Relaxed crystal structures

BiCo2O6 (P-31m), relaxed in r2SCAN+U:
{"group": "P-31m", "cell": {"a": 4.877, "c": 4.458}, "sites": [["Bi", "1a", 0, 0, 0], ["Co", "2d", "1/3", "2/3", 0.5], ["O", "6k", 0.3667, 0, 0.2695]]}
